Tetragonal Zn5Ga2S8 from first principles

This crystal was built from Zn5In2S8 (I-4m2; itself a constructed crystal) by replacing In by Ga.

How was it computed?
We optimised the atoms and lattice with plane-wave r2SCAN in our DFT code, keeping the symmetry. We then ran the hybrid HSE06 (VASP) on the result.

Computing times, on virtual CPUs of a shared AMD EPYC server
Method | k-points | One run
r2SCAN (our DFT code) | 5×5×5 | 71 s on 1 CPU
LMBJ (VASP) | 5×5×5 | not given
HSE06 (VASP) | 3×3×3 | not given
HISS (our DFT code) | 3×3×3 | 46 s on 2 CPUs
One run is the wall time to compute the 15-atom cell from scratch, at fixed geometry with those k-points, plus any analysis of its bands, orbitals and charges, which differs between methods.

The formation energy's elemental references include the S8 molecule. For the thermal conductivity, force constants were fitted to randomly displaced supercells, with k-meshes of their own, for the phonons' Boltzmann equation with three-phonon, four-phonon and isotope scattering. The crystal is perfect, ordered and at its 0 K volume, and conduction and scattering by electrons are left out. With r2SCAN or PBEsol, half of about 90 measured crystals came within a fifth and nine in ten within a factor of 2, not counting the softest and most anharmonic, for which no value is given. A learned potential lacks long-range dipole forces, and is typically 10 to 25% from DFT.

Where are the atoms?
data_Zn5Ga2S8
_symmetry_space_group_name_H-M 'I-4m2'
_symmetry_Int_Tables_number 119
_cell_length_a 7.572
_cell_length_b 7.572
_cell_length_c 10.542
_cell_angle_alpha 90
_cell_angle_beta 90
_cell_angle_gamma 90
loop_
_atom_site_label
_atom_site_fract_x
_atom_site_fract_y
_atom_site_fract_z
S1 0.2412 0 0.384
S2 0 0.2539 0.1252
Zn1 0 0 0
Zn2 0.2614 0.2386 0.25
Ga1 0.5 0 0.0107

What does the calculation predict?
Property | r2SCAN | HSE06
Band gap (eV) | 2.38 | 3.06
Formation energy (eV/atom) | −0.936 | n/a
Volume per atom (Å³) | 20.15 | n/a
Mean lattice thermal conductivity at 300 K (W/(m K)) | 13.3 | n/a

In r2SCAN the gap is direct; the valence edge is mainly S p. Local-orbital LDA in the program CP2K disagrees on the band gap, giving 1.61 eV.

What is known of its stability?
At 0 K, r2SCAN finds no imaginary vibration at the zone centre.